Relaxed crystal structures

HfNi4As4 (I4/mmm), relaxed in r2SCAN+rVV10:
{"group": "I4/mmm", "cell": {"a": 3.486, "c": 23.49}, "sites": [["Hf", "2a", 0, 0, 0], ["Ni", "8g", 0, 0.5, 0.1311], ["As", "4e", 0, 0, 0.3025], ["As", "4e", 0, 0, 0.4395]]}

HfNi4As4 (C2/m), relaxed in r2SCAN+rVV10:
{"group": "I2/m", "cell": {"a": 8.963, "b": 3.549, "c": 8.27, "beta": 98.87}, "sites": [["Hf", "2a", 0, 0, 0], ["Ni", "4i", 0.7815, 0, 0.6011], ["Ni", "4i", 0.9265, 0, 0.3351], ["As", "4i", 0.2692, 0, 0.9012], ["As", "4i", 0.5716, 0, 0.7465]]}

HfNi4As4 (Pm), relaxed in r2SCAN+rVV10:
{"group": "Pm", "cell": {"a": 6.059, "b": 3.673, "c": 11.718, "beta": 90.7}, "sites": [["Hf", "1b", 0.487, 0.5, 0.12], ["Hf", "1a", 0.5337, 0, 0.8542], ["Ni", "1a", 0.182, 0, 0.0414], ["Ni", "1b", 0.8375, 0.5, 0.9447], ["Ni", "1b", 1.0056, 0.5, 0.164], ["Ni", "1a", 0.0184, 0, 0.8361], ["Ni", "1a", 0.5313, 0, 0.374], ["Ni", "1b", 0.0911, 0.5, 0.3769], ["Ni", "1a", 0.5884, 0, 0.6009], ["Ni", "1b", 0.0552, 0.5, 0.5915], ["As", "1a", 0.7912, 0, 0.0614], ["As", "1b", 0.23, 0.5, 0.9174], ["As", "1a", 0.2173, 0, 0.2469], ["As", "1b", 0.7299, 0.5, 0.3055], ["As", "1b", 0.7697, 0.5, 0.7329], ["As", "1a", 0.2322, 0, 0.6754], ["As", "1a", 0.9039, 0, 0.4821], ["As", "1b", 0.4096, 0.5, 0.4997]]}

HfNi4As4 (Pm), relaxed in r2SCAN+rVV10:
{"group": "Pm", "cell": {"a": 6.263, "b": 3.671, "c": 44.982, "beta": 90.92}, "sites": [["Hf", "1b", 0.482, 0.5, 0.0312], ["Hf", "1a", 0.5055, 0, 0.9676], ["Hf", "1b", 0.9841, 0.5, 0.0554], ["Hf", "1a", 0.0292, 0, 0.1155], ["Hf", "1b", 0.5003, 0.5, 0.1994], ["Hf", "1a", 0.5326, 0, 0.1394], ["Hf", "1b", 0.0004, 0.5, 0.2238], ["Hf", "1a", 0.0472, 0, 0.287], ["Ni", "1a", 0.1684, 0, 0.0166], ["Ni", "1b", 0.8107, 0.5, 0.9876], ["Ni", "1a", 0.0103, 0, 0.9633], ["Ni", "1a", 0.6693, 0, 0.0721], ["Ni", "1b", 0.3455, 0.5, 0.0985], ["Ni", "1a", 0.1795, 0, 0.1823], ["Ni", "1b", 0.8525, 0.5, 0.1565], ["Ni", "1a", 0.6888, 0, 0.2402], ["Ni", "1b", 0.3486, 0.5, 0.2659], ["Ni", "1a", 0.5317, 0, 0.2978], ["Ni", "1a", 0.475, 0, 0.3533], ["Ni", "1b", 0.0247, 0.5, 0.3485], ["Ni", "1a", 0.4784, 0, 0.4084], ["Ni", "1b", -0.0127, 0.5, 0.406], ["Ni", "1a", 0.4888, 0, 0.4627], ["Ni", "1b", -0.0131, 0.5, 0.4619], ["Ni", "1a", 0.4955, 0, 0.5172], ["Ni", "1b", -0.006, 0.5, 0.5172], ["Ni", "1a", 0.5007, 0, 0.5721], ["Ni", "1b", 0.0022, 0.5, 0.5721], ["Ni", "1a", 0.5084, 0, 0.6269], ["Ni", "1b", 0.0076, 0.5, 0.627], ["Ni", "1a", 0.5136, 0, 0.6818], ["Ni", "1b", 0.0143, 0.5, 0.6818], ["Ni", "1a", 0.5193, 0, 0.7368], ["Ni", "1b", 0.0205, 0.5, 0.7366], ["Ni", "1a", 0.5292, 0, 0.7918], ["Ni", "1b", 0.0241, 0.5, 0.7913], ["Ni", "1a", 0.5274, 0, 0.8475], ["Ni", "1b", 0.0406, 0.5, 0.8459], ["Ni", "1a", 0.5607, 0, 0.904], ["Ni", "1b", 0.0294, 0.5, 0.9005], ["As", "1a", 0.7827, 0, 0.0195], ["As", "1b", 0.2042, 0.5, 0.984], ["As", "1a", 0.2902, 0, 0.0673], ["As", "1b", 0.725, 0.5, 0.1042], ["As", "1a", 0.8022, 0, 0.1881], ["As", "1b", 0.2302, 0.5, 0.1506], ["As", "1a", 0.3041, 0, 0.2341], ["As", "1b", 0.7359, 0.5, 0.2717], ["As", "1b", 0.3331, 0.5, 0.3188], ["As", "1a", 0.8129, 0, 0.3342], ["As", "1b", 0.644, 0.5, 0.3817], ["As", "1a", 0.1514, 0, 0.3806], ["As", "1b", 0.32, 0.5, 0.4354], ["As", "1a", 0.8221, 0, 0.4346], ["As", "1b", 0.6572, 0.5, 0.4897], ["As", "1a", 0.1552, 0, 0.4898], ["As", "1b", 0.3331, 0.5, 0.5446], ["As", "1a", 0.8338, 0, 0.5447], ["As", "1b", 0.6694, 0.5, 0.5996], ["As", "1a", 0.1694, 0, 0.5995], ["As", "1b", 0.3463, 0.5, 0.6543], ["As", "1a", 0.8461, 0, 0.6545], ["As", "1b", 0.6814, 0.5, 0.7092], ["As", "1a", 0.1821, 0, 0.7092], ["As", "1b", 0.3596, 0.5, 0.7644], ["As", "1a", 0.8578, 0, 0.764], ["As", "1b", 0.694, 0.5, 0.8193], ["As", "1a", 0.1967, 0, 0.8188], ["As", "1b", 0.3762, 0.5, 0.8752], ["As", "1a", 0.8701, 0, 0.8724], ["As", "1b", 0.7355, 0.5, 0.9348], ["As", "1a", 0.2087, 0, 0.9213]]}

HfNi4As4 (P21/m), relaxed in r2SCAN+rVV10:
{"group": "P2_1/m", "cell": {"a": 6.493, "b": 3.554, "c": 11.661, "beta": 92.23}, "sites": [["Hf", "2e", 0.8035, 0.25, 0.8412], ["Ni", "2e", 0.74, 0.75, 0.6184], ["Ni", "2e", 0.2613, 0.25, 0.7923], ["Ni", "2e", 0.0525, 0.25, 0.5942], ["Ni", "2e", 0.4507, 0.25, 0.6045], ["As", "2e", 0.1769, 0.25, 0.984], ["As", "2e", 0.0396, 0.75, 0.7369], ["As", "2e", 0.5007, 0.75, 0.7667], ["As", "2e", 0.7381, 0.25, 0.4872]]}

HfNi4As4 (P4/m), relaxed in r2SCAN+rVV10:
{"group": "P4/m", "cell": {"a": 8.667, "c": 3.525}, "sites": [["Hf", "2e", 0.5, 0, 0], ["Ni", "4k", 0.7858, 0.06, 0.5], ["Ni", "4j", 0.408, 0.3156, 0], ["As", "4j", 0.7811, 0.8771, 0], ["As", "4k", 0.5723, 0.2411, 0.5]]}

HfNi4As4 (P21/m), relaxed in r2SCAN+rVV10:
{"group": "P2_1/m", "cell": {"a": 8.729, "b": 3.556, "c": 8.533, "beta": 98.81}, "sites": [["Hf", "2e", 0.873, 0.25, 0.5963], ["Ni", "2e", 0.5612, 0.25, 0.6876], ["Ni", "2e", 0.0733, 0.25, 0.9083], ["Ni", "2e", 0.3609, 0.25, 0.9964], ["Ni", "2e", 0.2593, 0.25, 0.6939], ["As", "2e", 0.7981, 0.25, 0.9083], ["As", "2e", 0.5716, 0.25, 0.19], ["As", "2e", 0.352, 0.25, 0.4519], ["As", "2e", 0.0807, 0.75, 0.7181]]}

HfNi4As4 (C2/m), relaxed in r2SCAN+rVV10:
{"group": "C2/m", "cell": {"a": 13.459, "b": 3.865, "c": 6.64, "beta": 122.04}, "sites": [["Hf", "2a", 0, 0, 0], ["Ni", "4i", 0.2601, 0, 0.2924], ["Ni", "4i", 0.8241, 0, 0.1515], ["As", "4i", 0.1519, 0, 0.4742], ["As", "4i", 0.6151, 0, 0.9232]]}

HfNi4As4 (P-6m2), relaxed in r2SCAN+rVV10:
{"group": "P-6m2", "cell": {"a": 3.752, "c": 86.681}, "sites": [["Hf", "2i", "2/3", "1/3", 0.0213], ["Hf", "2h", "1/3", "2/3", 0.0564], ["Hf", "2h", "1/3", "2/3", 0.099], ["Hf", "2i", "2/3", "1/3", 0.1349], ["Ni", "1a", 0, 0, 0], ["Ni", "2g", 0, 0, 0.0777], ["Ni", "2g", 0, 0, 0.1581], ["Ni", "2g", 0, 0, 0.3301], ["Ni", "1b", 0, 0, 0.5], ["Ni", "2i", "2/3", "1/3", 0.1725], ["Ni", "2i", "2/3", "1/3", 0.2003], ["Ni", "2i", "2/3", "1/3", 0.2281], ["Ni", "2i", "2/3", "1/3", 0.2561], ["Ni", "2i", "2/3", "1/3", 0.2841], ["Ni", "2i", "2/3", "1/3", 0.3122], ["Ni", "2i", "2/3", "1/3", 0.3447], ["Ni", "2i", "2/3", "1/3", 0.3725], ["Ni", "2i", "2/3", "1/3", 0.4003], ["Ni", "2i", "2/3", "1/3", 0.4282], ["Ni", "2i", "2/3", "1/3", 0.4561], ["Ni", "2i", "2/3", "1/3", 0.484], ["As", "1c", "1/3", "2/3", 0], ["As", "2g", 0, 0, 0.0389], ["As", "2i", "2/3", "1/3", 0.0779], ["As", "2g", 0, 0, 0.1169], ["As", "2h", "1/3", "2/3", 0.1543], ["As", "2g", 0, 0, 0.1862], ["As", "2h", "1/3", "2/3", 0.2147], ["As", "2g", 0, 0, 0.2422], ["As", "2h", "1/3", "2/3", 0.2697], ["As", "2g", 0, 0, 0.2971], ["As", "2h", "1/3", "2/3", 0.3262], ["As", "2g", 0, 0, 0.3582], ["As", "2h", "1/3", "2/3", 0.3868], ["As", "2g", 0, 0, 0.4143], ["As", "2h", "1/3", "2/3", 0.4418], ["As", "2g", 0, 0, 0.4699], ["As", "1d", "1/3", "2/3", 0.5]]}

HfNi4As4 (Pm), relaxed in r2SCAN+rVV10:
{"group": "Pm", "cell": {"a": 6.191, "b": 3.777, "c": 11.467, "beta": 87.68}, "sites": [["Hf", "1b", 0.487, 0.5, 0.115], ["Hf", "1a", 0.4929, 0, 0.8552], ["Ni", "1a", 0.1942, 0, 0.067], ["Ni", "1b", 0.7826, 0.5, 0.9186], ["Ni", "1a", 0.8757, 0, 0.2296], ["Ni", "1a", 0.0296, 0, 0.8715], ["Ni", "1a", 0.5351, 0, 0.3978], ["Ni", "1b", 0.0626, 0.5, 0.372], ["Ni", "1a", 0.5373, 0, 0.6168], ["Ni", "1b", 0.0216, 0.5, 0.5902], ["As", "1a", 0.7867, 0, 0.0372], ["As", "1b", 0.2033, 0.5, 0.9369], ["As", "1a", 0.24, 0, 0.2657], ["As", "1b", 0.7037, 0.5, 0.3046], ["As", "1b", 0.7074, 0.5, 0.7158], ["As", "1a", 0.1697, 0, 0.6853], ["As", "1a", 0.8774, 0, 0.4922], ["As", "1b", 0.3767, 0.5, 0.5043]]}

Hf2Ni3As3 (Pnma), no spin, relaxed in r2SCAN+rVV10:
{"group": "Pnma", "cell": {"a": 6.192, "b": 3.738, "c": 20.556}, "sites": [["Hf", "4c", 0.9949, 0.25, 0.0816], ["Hf", "4c", 0.9522, 0.75, 0.2238], ["Ni", "4c", 0.4912, 0.25, 0.0621], ["Ni", "4c", 0.3141, 0.75, 0.1368], ["Ni", "4c", 0.636, 0.25, 0.1866], ["As", "4c", 0.2652, 0.75, 0.025], ["As", "4c", 0.6964, 0.75, 0.1176], ["As", "4c", 0.2493, 0.25, 0.2008]]}

HfNi4As4 (Pm), relaxed in r2SCAN+rVV10:
{"group": "Pm", "cell": {"a": 6.075, "b": 3.655, "c": 46.787, "beta": 91.74}, "sites": [["Hf", "1b", 0.484, 0.5, 0.034], ["Hf", "1a", 0.5237, 0, 0.9655], ["Hf", "1b", 0.4486, 0.5, 0.1769], ["Hf", "1a", 0.4921, 0, 0.1076], ["Hf", "1b", 0.4135, 0.5, 0.3197], ["Hf", "1a", 0.4564, 0, 0.2502], ["Hf", "1b", 0.3779, 0.5, 0.4604], ["Hf", "1a", 0.4225, 0, 0.3929], ["Ni", "1b", 0.9942, 0.5, 0.0427], ["Ni", "1a", 0.0045, 0, 0.9599], ["Ni", "1a", 0.1685, 0, 0.0109], ["Ni", "1b", 0.8324, 0.5, 0.9882], ["Ni", "1b", 0.9578, 0.5, 0.1853], ["Ni", "1a", 0.9823, 0, 0.0992], ["Ni", "1a", 0.1314, 0, 0.1528], ["Ni", "1b", 0.8085, 0.5, 0.1316], ["Ni", "1b", 0.9226, 0.5, 0.3279], ["Ni", "1a", 0.9474, 0, 0.2419], ["Ni", "1a", 0.0968, 0, 0.2955], ["Ni", "1b", 0.7735, 0.5, 0.2743], ["Ni", "1b", 0.9009, 0.5, 0.471], ["Ni", "1a", 0.9124, 0, 0.3846], ["Ni", "1a", 0.0664, 0, 0.4389], ["Ni", "1b", 0.7394, 0.5, 0.417], ["Ni", "1a", 0.434, 0, 0.5235], ["Ni", "1b", -0.016, 0.5, 0.5251], ["Ni", "1a", 0.4815, 0, 0.5787], ["Ni", "1b", 0.9792, 0.5, 0.5794], ["Ni", "1a", 0.4933, 0, 0.6325], ["Ni", "1b", -0.005, 0.5, 0.6328], ["Ni", "1a", 0.5078, 0, 0.6862], ["Ni", "1b", 0.0037, 0.5, 0.6862], ["Ni", "1a", 0.5145, 0, 0.7398], ["Ni", "1b", 0.0215, 0.5, 0.7396], ["Ni", "1a", 0.5368, 0, 0.7935], ["Ni", "1b", 0.0249, 0.5, 0.7929], ["Ni", "1a", 0.533, 0, 0.8477], ["Ni", "1b", 0.055, 0.5, 0.8461], ["Ni", "1a", 0.5785, 0, 0.9027], ["Ni", "1b", 0.0413, 0.5, 0.8994], ["As", "1a", 0.7797, 0, 0.0176], ["As", "1b", 0.2246, 0.5, 0.9813], ["As", "1a", 0.2198, 0, 0.0606], ["As", "1b", 0.7602, 0.5, 0.9351], ["As", "1a", 0.7429, 0, 0.1606], ["As", "1b", 0.1974, 0.5, 0.1238], ["As", "1a", 0.184, 0, 0.203], ["As", "1b", 0.7558, 0.5, 0.0813], ["As", "1a", 0.7075, 0, 0.3033], ["As", "1b", 0.1622, 0.5, 0.2665], ["As", "1a", 0.1486, 0, 0.3458], ["As", "1b", 0.721, 0.5, 0.2241], ["As", "1a", 0.6787, 0, 0.446], ["As", "1b", 0.1261, 0.5, 0.4089], ["As", "1a", 0.1128, 0, 0.4914], ["As", "1b", 0.6861, 0.5, 0.3667], ["As", "1b", 0.6293, 0.5, 0.5066], ["As", "1a", 0.2229, 0, 0.9204], ["As", "1a", 0.813, 0, 0.5521], ["As", "1b", 0.3099, 0.5, 0.5535], ["As", "1a", 0.148, 0, 0.6058], ["As", "1b", 0.6491, 0.5, 0.606], ["As", "1a", 0.8381, 0, 0.6592], ["As", "1b", 0.339, 0.5, 0.6596], ["As", "1a", 0.1736, 0, 0.7126], ["As", "1b", 0.6725, 0.5, 0.7132], ["As", "1a", 0.8621, 0, 0.7659], ["As", "1b", 0.3642, 0.5, 0.7669], ["As", "1a", 0.2002, 0, 0.8192], ["As", "1b", 0.6976, 0.5, 0.8208], ["As", "1a", 0.886, 0, 0.8718], ["As", "1b", 0.3926, 0.5, 0.8755]]}

HfNi4As4 (Pm), relaxed in r2SCAN+rVV10:
{"group": "Pm", "cell": {"a": 6.502, "b": 3.64, "c": 43.962, "beta": 91.79}, "sites": [["Hf", "1b", 0.244, 0.5, 0.9982], ["Hf", "1a", 0.7588, 0, -0.0001], ["Hf", "1b", 0.2212, 0.5, 0.1363], ["Hf", "1a", 0.7342, 0, 0.1401], ["Hf", "1b", 0.1981, 0.5, 0.2753], ["Hf", "1a", 0.7126, 0, 0.2788], ["Hf", "1b", 0.1765, 0.5, 0.4139], ["Hf", "1a", 0.6911, 0, 0.4178], ["Ni", "1b", 0.9224, 0.5, 0.047], ["Ni", "1b", 0.2938, 0.5, 0.0686], ["Ni", "1a", 0.6874, 0, 0.0687], ["Ni", "1a", 0.0587, 0, 0.0916], ["Ni", "1b", 0.8976, 0.5, 0.1847], ["Ni", "1b", 0.2678, 0.5, 0.2077], ["Ni", "1a", 0.6653, 0, 0.2076], ["Ni", "1a", 0.0358, 0, 0.2305], ["Ni", "1b", 0.875, 0.5, 0.3235], ["Ni", "1b", 0.2456, 0.5, 0.3465], ["Ni", "1a", 0.6433, 0, 0.3464], ["Ni", "1a", 0.0134, 0, 0.3692], ["Ni", "1b", 0.8533, 0.5, 0.4627], ["Ni", "1b", 0.2308, 0.5, 0.4856], ["Ni", "1a", 0.6122, 0, 0.4858], ["Ni", "1a", 0.9874, 0, 0.5061], ["Ni", "1a", 0.6569, 0, 0.545], ["Ni", "1b", 0.1453, 0.5, 0.5434], ["Ni", "1a", 0.6736, 0, 0.6007], ["Ni", "1b", 0.1702, 0.5, 0.5998], ["Ni", "1a", 0.6795, 0, 0.6563], ["Ni", "1b", 0.1812, 0.5, 0.6558], ["Ni", "1a", 0.6947, 0, 0.7117], ["Ni", "1b", 0.1939, 0.5, 0.7115], ["Ni", "1a", 0.7058, 0, 0.7671], ["Ni", "1b", 0.206, 0.5, 0.7671], ["Ni", "1a", 0.7178, 0, 0.8226], ["Ni", "1b", 0.2178, 0.5, 0.8227], ["Ni", "1a", 0.7317, 0, 0.8783], ["Ni", "1b", 0.2295, 0.5, 0.8784], ["Ni", "1a", 0.7359, 0, 0.9344], ["Ni", "1b", 0.24, 0.5, 0.9343], ["As", "1b", 0.9115, 0.5, 0.9604], ["As", "1a", 0.4166, 0, 0.9607], ["As", "1a", 0.1236, 0, 0.0375], ["As", "1b", 0.5723, 0.5, 0.0363], ["As", "1b", 0.8516, 0.5, 0.0997], ["As", "1a", 0.4117, 0, 0.1006], ["As", "1a", 0.1042, 0, 0.1768], ["As", "1b", 0.5446, 0.5, 0.1756], ["As", "1b", 0.8292, 0.5, 0.2383], ["As", "1a", 0.3884, 0, 0.2396], ["As", "1a", 0.0818, 0, 0.3157], ["As", "1b", 0.5223, 0.5, 0.3144], ["As", "1b", 0.807, 0.5, 0.3772], ["As", "1a", 0.3668, 0, 0.3784], ["As", "1a", 0.059, 0, 0.4539], ["As", "1b", 0.501, 0.5, 0.453], ["As", "1b", 0.7869, 0.5, 0.5165], ["As", "1a", 0.3356, 0, 0.5186], ["As", "1a", 0.9943, 0, 0.5737], ["As", "1b", 0.4933, 0.5, 0.5744], ["As", "1a", 0.3464, 0, 0.6285], ["As", "1b", 0.8457, 0.5, 0.6288], ["As", "1a", 0.0176, 0, 0.6838], ["As", "1b", 0.5168, 0.5, 0.6838], ["As", "1a", 0.37, 0, 0.7394], ["As", "1b", 0.8705, 0.5, 0.7394], ["As", "1a", 0.0416, 0, 0.7949], ["As", "1b", 0.5412, 0.5, 0.7949], ["As", "1a", 0.3942, 0, 0.8502], ["As", "1b", 0.8945, 0.5, 0.8501], ["As", "1a", 0.0643, 0, 0.9058], ["As", "1b", 0.5644, 0.5, 0.9054]]}

HfNi4As4 (Pm), relaxed in r2SCAN+rVV10:
{"group": "Pm", "cell": {"a": 6.495, "b": 3.652, "c": 10.998, "beta": 91.91}, "sites": [["Hf", "1b", 0.244, 0.5, 0.993], ["Hf", "1a", 0.7577, 0, 0.0014], ["Ni", "1b", 0.9229, 0.5, 0.1896], ["Ni", "1b", 0.3004, 0.5, 0.2752], ["Ni", "1a", 0.6811, 0, 0.2772], ["Ni", "1a", 0.0559, 0, 0.3616], ["Ni", "1a", 0.7253, 0, 0.5156], ["Ni", "1b", 0.2177, 0.5, 0.5086], ["Ni", "1a", 0.736, 0, 0.7393], ["Ni", "1b", 0.2383, 0.5, 0.7352], ["As", "1a", 0.122, 0, 0.1488], ["As", "1b", 0.5732, 0.5, 0.1453], ["As", "1b", 0.8543, 0.5, 0.4012], ["As", "1a", 0.4051, 0, 0.4068], ["As", "1a", 0.0625, 0, 0.6263], ["As", "1b", 0.5595, 0.5, 0.6292], ["As", "1b", 0.91, 0.5, 0.8432], ["As", "1a", 0.4152, 0, 0.8449]]}

HfNi4As4 (Imm2), relaxed in r2SCAN+rVV10:
{"group": "Imm2", "cell": {"a": 3.657, "b": 93.648, "c": 6.071}, "sites": [["Hf", "4d", 0, 0.1261, 0.298], ["Hf", "4d", 0, 0.6604, 0.7439], ["Hf", "4d", 0, 0.1971, 0.2356], ["Hf", "4d", 0, 0.731, 0.6721], ["Ni", "4d", 0, 0.0134, 0.3411], ["Ni", "4d", 0, 0.5133, 0.3434], ["Ni", "4d", 0, 0.0402, 0.3478], ["Ni", "4d", 0, 0.54, 0.3393], ["Ni", "4d", 0, 0.0673, 0.3345], ["Ni", "4d", 0, 0.5665, 0.3551], ["Ni", "4d", 0, 0.0948, 0.3654], ["Ni", "4d", 0, 0.5931, 0.3303], ["Ni", "4d", 0, 0.1235, 0.7816], ["Ni", "4d", 0, 0.6374, 0.1011], ["Ni", "4d", 0, 0.1489, 0.9339], ["Ni", "4d", 0, 0.6647, 0.2518], ["Ni", "4d", 0, 0.1928, 0.7258], ["Ni", "4d", 0, 0.7094, 0.0459], ["Ni", "4d", 0, 0.2194, 0.8544], ["Ni", "4d", 0, 0.7374, 0.1791], ["As", "2a", 0, 0, 0.0044], ["As", "2b", 0, 0.5, 0.0029], ["As", "4d", 0, 0.0266, 0.6808], ["As", "4d", 0, 0.5269, 0.6826], ["As", "4d", 0, 0.0531, 0.0071], ["As", "4d", 0, 0.5538, 0.0038], ["As", "4d", 0, 0.0794, 0.6808], ["As", "4d", 0, 0.5812, 0.687], ["As", "4d", 0, 0.1036, 0.0059], ["As", "4d", 0, 0.6109, 0.0406], ["As", "4d", 0, 0.634, 0.4956], ["As", "4d", 0, 0.1521, 0.5431], ["As", "4d", 0, 0.1736, 0.9731], ["As", "4d", 0, 0.684, 0.0046], ["As", "4d", 0, 0.7051, 0.4363], ["As", "4d", 0, 0.2238, 0.4729], ["As", "4d", 0, 0.2445, 0.9088]]}

HfNi4As4 (P21/m), relaxed in r2SCAN+rVV10:
{"group": "P2_1/m", "cell": {"a": 6.469, "b": 3.655, "c": 11.038, "beta": 91.51}, "sites": [["Hf", "2e", 0.2478, 0.25, 0.4927], ["Ni", "2e", 0.2375, 0.25, 1.003], ["Ni", "2e", 0.2739, 0.25, 0.7801], ["Ni", "2e", 0.2886, 0.25, 0.2256], ["Ni", "2e", 0.9225, 0.25, 0.6759], ["As", "2e", 0.5661, 0.25, 0.655], ["As", "2e", 0.5855, 0.25, 0.1062], ["As", "2e", 0.8735, 0.25, 0.3468], ["As", "2e", 0.9128, 0.25, 0.8864]]}

HfNi4As4 (Pm), relaxed in r2SCAN+rVV10:
{"group": "Pm", "cell": {"a": 6.589, "b": 3.656, "c": 10.942, "beta": 92.15}, "sites": [["Hf", "1b", 0.2478, 0.5, 0.4927], ["Hf", "1a", 0.7652, 0, 0.498], ["Ni", "1b", 0.3024, 0.5, -0.0101], ["Ni", "1a", 0.7733, 0, 0.0033], ["Ni", "1b", 0.2913, 0.5, 0.7546], ["Ni", "1a", 0.7233, 0, 0.2291], ["Ni", "1b", 0.2964, 0.5, 0.217], ["Ni", "1a", 0.7485, 0, 0.7543], ["Ni", "1a", 0.0943, 0, 0.8738], ["Ni", "1a", 0.0864, 0, 0.3109], ["As", "1b", 0.5916, 0.5, 0.6447], ["As", "1a", 0.433, 0, 0.3476], ["As", "1b", 0.6055, 0.5, 0.1087], ["As", "1a", 0.4519, 0, 0.8757], ["As", "1b", 0.8907, 0.5, 0.3434], ["As", "1a", 0.0978, 0, 0.6518], ["As", "1b", 0.8855, 0.5, 0.8786], ["As", "1a", 0.1251, 0, 0.099]]}
